Relaxed structures: P63/mmc Ru(10-10) on P63/mmc SrAgP(10-10)

3 cells of Ru(10-10) on 1 of SrAgP(10-10), with [0001] along [1-210]; the film is strained by +3.0% and +1.9% in the plane and −1.3% along its normal. The learned potential PET-MAD placed the film on the substrate, for up to three pairs of terminations. DFT then relaxed up to 6 Å on each side of the interface, with the rest of the substrate held and the rest of the film rigid, and the same atoms of each slab alone.

The interface (Ag12P12Ru30Sr12), relaxed in r2SCAN+rVV10:
66
Lattice="4.394 0 0 0 8.2512 0 0 0 48" pbc="T T F"
Ag 2.198 6.186 6.897
P 0.002 6.184 7.879
Sr 2.201 0.007 9.21
Sr 2.197 4.12 9.208
P 4.393 2.064 10.309
Ag 4.392 6.186 10.41
Ag 2.199 2.063 11.672
P 2.195 6.192 11.672
Sr 0 0 12.936
Sr 0 4.126 12.936
P 2.197 2.063 14.205
Ag 2.197 6.188 14.205
Ag 0 2.063 15.473
P 0 6.188 15.473
Sr 2.197 0 16.742
Sr 2.197 4.126 16.742
P 0 2.063 18.01
Ag 0 6.188 18.01
Ag 2.197 2.063 19.279
P 2.197 6.188 19.279
Sr 0 0 20.547
Sr 0 4.126 20.547
P 2.197 2.063 21.816
Ag 2.197 6.188 21.816
Ag 0 2.063 23.084
P 0 6.188 23.084
Sr 2.197 0 24.352
Sr 2.197 4.126 24.352
P 0.001 2.098 25.633
Ag 4.393 6.038 25.639
P 2.196 6.467 26.735
Ag 2.198 2.092 26.849
Sr 4.389 8.1 27.987
Sr 2.181 4.687 29.023
P 4.38 2.581 29.517
Ag 2.184 1.37 29.689
Ru 4.38 1.169 31.385
Ru 4.378 3.947 31.401
Ru 4.377 6.644 31.428
Ru 2.183 5.338 32.128
Ru 2.183 8.038 32.099
Ru 2.183 2.592 32.164
Ru 4.38 2.552 33.615
Ru 4.381 5.334 33.664
Ru 4.38 8.028 33.655
Ru 2.183 1.171 34.365
Ru 2.182 3.934 34.38
Ru 2.182 6.688 34.383
Ru 4.379 1.177 35.939
Ru 4.379 3.933 35.943
Ru 4.38 6.685 35.956
Ru 2.182 2.557 36.676
Ru 2.182 5.307 36.676
Ru 2.182 8.057 36.676
Ru 4.379 2.555 38.263
Ru 4.379 5.305 38.263
Ru 4.379 8.056 38.263
Ru 2.187 1.179 39.013
Ru 2.187 3.929 39.013
Ru 2.187 6.68 39.013
Ru 4.382 1.179 40.527
Ru 4.382 3.929 40.527
Ru 4.382 6.68 40.527
Ru 2.178 2.554 41.148
Ru 2.178 5.304 41.148
Ru 2.178 8.055 41.148

The strained slab of P63/mmc Ru(10-10) alone (Ru30), relaxed in r2SCAN+rVV10:
30
Lattice="4.394 0 0 0 8.2512 0 0 0 23.04" pbc="T T F"
Ru 4.38 1.17 6.676
Ru 4.378 3.92 6.676
Ru 4.378 6.67 6.676
Ru 2.186 2.545 7.323
Ru 2.187 5.296 7.323
Ru 2.186 8.046 7.323
Ru 4.383 2.545 8.841
Ru 4.384 5.296 8.841
Ru 4.383 8.046 8.841
Ru 2.184 1.17 9.584
Ru 2.183 3.921 9.584
Ru 2.183 6.671 9.584
Ru 4.381 1.17 11.165
Ru 4.381 3.921 11.165
Ru 4.381 6.671 11.165
Ru 2.184 2.546 11.878
Ru 2.184 5.296 11.878
Ru 2.184 8.047 11.878
Ru 4.381 2.544 13.465
Ru 4.381 5.295 13.465
Ru 4.381 8.045 13.465
Ru 2.188 1.168 14.215
Ru 2.188 3.919 14.215
Ru 2.188 6.669 14.215
Ru 4.383 1.168 15.729
Ru 4.383 3.919 15.729
Ru 4.383 6.669 15.729
Ru 2.18 2.543 16.35
Ru 2.18 5.293 16.35
Ru 2.18 8.044 16.35
